Relaxed surfaces of Mn11Ge8 (Pnma)

Miller indices refer to the conventional cell with roughly a = 13.0 Å, b = 5.0 Å, c = 15.7 Å. A slab's termination, or an adsorbate's site, needn't be the most stable one. Unless it was free, the lattice is the bulk crystal's, which may come from another functional.

A (001) slab (32 Ge and 44 Mn atoms, net moment 121.2 μB), relaxed in RPBE:
76
Lattice="5.096 0 0 0 13.256 0 0 0 30.0087" pbc="T T F"
Ge 3.822 0.484 7.338
Mn 3.822 8.261 7.294
Mn 1.274 1.423 7.799
Mn 1.274 10.016 7.763
Ge 1.274 7.323 7.859
Ge 3.822 10.454 8.352
Ge 0.008 3.806 8.538
Ge 2.54 3.806 8.538
Mn 3.822 6.005 8.57
Mn 0.032 12.475 9.082
Mn 2.516 12.475 9.082
Mn 3.822 1.804 9.463
Mn 2.578 8.425 9.809
Mn 5.066 8.425 9.809
Mn 1.274 5.691 10.065
Ge 1.274 1.151 10.253
Ge 1.274 10.555 10.254
Mn 3.822 4.071 10.915
Ge 3.822 6.53 10.94
Mn 3.822 10.729 11.014
Ge 3.822 13.202 11.132
Ge 1.274 3.911 11.842
Ge 1.274 7.699 11.857
Mn 1.274 12.384 11.951
Mn 2.576 1.804 12.289
Mn 5.068 1.804 12.289
Mn 3.822 8.409 12.538
Mn 2.554 5.828 13.068
Mn 5.09 5.828 13.068
Ge 0.013 10.42 13.191
Ge 2.535 10.42 13.191
Ge 3.822 3.659 13.447
Mn 3.822 12.621 13.501
Ge 1.274 0.675 14.033
Mn 1.274 8.383 14.323
Mn 1.274 3.362 14.508
Ge 3.822 7.348 14.759
Mn 3.822 1.654 14.918
Mn 1.274 11.602 15.09
Ge 1.274 5.908 15.25
Mn 3.822 9.894 15.501
Mn 3.822 4.873 15.686
Ge 3.822 12.581 15.975
Mn 1.274 0.635 16.508
Ge 1.274 9.597 16.561
Ge 2.561 2.836 16.818
Ge 5.083 2.836 16.818
Mn 0.006 7.428 16.94
Mn 2.542 7.428 16.94
Mn 1.274 4.847 17.471
Mn 0.028 11.452 17.72
Mn 2.52 11.452 17.72
Mn 3.822 0.872 18.057
Ge 3.822 5.557 18.152
Ge 3.822 9.345 18.167
Ge 1.274 0.054 18.877
Mn 1.274 2.527 18.995
Ge 1.274 6.726 19.069
Mn 1.274 9.185 19.094
Ge 3.822 2.701 19.755
Ge 3.822 12.105 19.756
Mn 3.822 7.565 19.943
Mn 0.03 4.831 20.2
Mn 2.518 4.831 20.2
Mn 1.274 11.452 20.546
Mn 2.58 0.781 20.927
Mn 5.064 0.781 20.927
Mn 1.274 7.251 21.438
Ge 2.556 9.45 21.47
Ge 5.088 9.45 21.47
Ge 1.274 2.802 21.657
Mn 3.822 3.24 22.246
Ge 3.822 5.933 22.15
Mn 3.822 11.833 22.21
Mn 1.274 4.995 22.714
Ge 1.274 12.772 22.671

A (001) slab with S added as an adsorbate (32 Ge, 44 Mn and 1 S atoms, net moment 120.5 μB), relaxed in RPBE with the first 59 atoms held:
77
Lattice="5.096 0 0 0 13.256 0 0 0 30.0087" pbc="T T F"
Mn 3.822 8.261 6.044
Ge 3.822 0.484 6.088
Mn 1.274 1.423 6.549
Mn 1.274 10.016 6.513
Ge 1.274 7.323 6.609
Ge 3.822 10.454 7.102
Ge 0.008 3.806 7.288
Ge 2.54 3.806 7.288
Mn 3.822 6.005 7.32
Mn 0.032 12.475 7.832
Mn 2.516 12.475 7.832
Mn 3.822 1.804 8.213
Mn 2.578 8.425 8.559
Mn 5.066 8.425 8.559
Mn 1.274 5.691 8.815
Ge 1.274 1.151 9.003
Ge 1.274 10.555 9.004
Mn 3.822 4.071 9.665
Ge 3.822 6.53 9.69
Mn 3.822 10.729 9.764
Ge 3.822 13.202 9.882
Ge 1.274 3.911 10.592
Ge 1.274 7.699 10.607
Mn 1.274 12.384 10.701
Mn 2.576 1.804 11.039
Mn 5.068 1.804 11.039
Mn 3.822 8.409 11.288
Mn 2.554 5.828 11.818
Mn 5.09 5.828 11.818
Ge 0.013 10.42 11.941
Ge 2.535 10.42 11.941
Ge 3.822 3.659 12.197
Mn 3.822 12.621 12.251
Ge 1.274 0.675 12.783
Mn 1.274 8.383 13.073
Mn 1.274 3.362 13.258
Ge 3.822 7.348 13.509
Mn 3.822 1.654 13.668
Mn 1.274 11.602 13.84
Ge 1.274 5.908 14
Mn 3.822 9.894 14.251
Mn 3.822 4.873 14.436
Ge 3.822 12.581 14.725
Mn 1.274 0.635 15.258
Ge 1.274 9.597 15.311
Ge 2.561 2.836 15.568
Ge 5.083 2.836 15.568
Mn 0.006 7.428 15.69
Mn 2.542 7.428 15.69
Mn 1.274 4.847 16.221
Mn 0.028 11.452 16.47
Mn 2.52 11.452 16.47
Mn 3.822 0.872 16.807
Ge 3.822 5.557 16.902
Ge 3.822 9.345 16.917
Ge 1.274 0.054 17.627
Mn 1.274 2.527 17.745
Ge 1.274 6.726 17.819
Mn 1.274 9.185 17.844
Ge 3.829 2.716 18.483
Ge 3.844 12.13 18.51
Mn 3.893 7.55 18.689
Mn 2.503 4.828 18.947
Mn 5.092 4.864 18.963
Mn 1.318 11.462 19.31
Mn 0.019 0.813 19.745
Mn 2.557 0.827 19.736
Ge 2.677 9.461 20.014
Mn 1.409 7.265 20.177
Ge 1.265 2.929 20.284
Ge 0.111 9.391 20.445
Ge 3.735 5.932 20.907
Mn 3.89 11.654 20.948
Mn 3.815 3.156 21.013
Mn 1.161 5.056 21.467
Ge 1.321 12.608 21.51
S 3.829 0.865 21.68

A (001) slab (32 Ge and 44 Mn atoms, net moment 120.7 μB), relaxed in RPBE with the first 59 atoms held:
76
Lattice="5.096 0 0 0 13.256 0 0 0 30.0087" pbc="T T F"
Mn 3.822 8.261 6.044
Ge 3.822 0.484 6.088
Mn 1.274 1.423 6.549
Mn 1.274 10.016 6.513
Ge 1.274 7.323 6.609
Ge 3.822 10.454 7.102
Ge 0.008 3.806 7.288
Ge 2.54 3.806 7.288
Mn 3.822 6.005 7.32
Mn 0.032 12.475 7.832
Mn 2.516 12.475 7.832
Mn 3.822 1.804 8.213
Mn 2.578 8.425 8.559
Mn 5.066 8.425 8.559
Mn 1.274 5.691 8.815
Ge 1.274 1.151 9.003
Ge 1.274 10.555 9.004
Mn 3.822 4.071 9.665
Ge 3.822 6.53 9.69
Mn 3.822 10.729 9.764
Ge 3.822 13.202 9.882
Ge 1.274 3.911 10.592
Ge 1.274 7.699 10.607
Mn 1.274 12.384 10.701
Mn 2.576 1.804 11.039
Mn 5.068 1.804 11.039
Mn 3.822 8.409 11.288
Mn 2.554 5.828 11.818
Mn 5.09 5.828 11.818
Ge 0.013 10.42 11.941
Ge 2.535 10.42 11.941
Ge 3.822 3.659 12.197
Mn 3.822 12.621 12.251
Ge 1.274 0.675 12.783
Mn 1.274 8.383 13.073
Mn 1.274 3.362 13.258
Ge 3.822 7.348 13.509
Mn 3.822 1.654 13.668
Mn 1.274 11.602 13.84
Ge 1.274 5.908 14
Mn 3.822 9.894 14.251
Mn 3.822 4.873 14.436
Ge 3.822 12.581 14.725
Mn 1.274 0.635 15.258
Ge 1.274 9.597 15.311
Ge 2.561 2.836 15.568
Ge 5.083 2.836 15.568
Mn 0.006 7.428 15.69
Mn 2.542 7.428 15.69
Mn 1.274 4.847 16.221
Mn 0.028 11.452 16.47
Mn 2.52 11.452 16.47
Mn 3.822 0.872 16.807
Ge 3.822 5.557 16.902
Ge 3.822 9.345 16.917
Ge 1.274 0.054 17.627
Mn 1.274 2.527 17.745
Ge 1.274 6.726 17.819
Mn 1.274 9.185 17.844
Ge 3.827 2.698 18.507
Ge 3.845 12.11 18.505
Mn 3.902 7.557 18.697
Mn 0.006 4.845 18.943
Mn 2.489 4.804 18.926
Mn 1.311 11.45 19.295
Mn 2.594 0.782 19.687
Mn 5.085 0.779 19.681
Ge 2.702 9.498 20.001
Mn 1.424 7.289 20.175
Ge 1.264 2.817 20.409
Ge 0.128 9.434 20.451
Ge 3.735 5.946 20.875
Mn 3.81 3.272 20.991
Mn 3.899 11.809 20.953
Mn 1.174 5.031 21.428
Ge 1.31 12.76 21.426
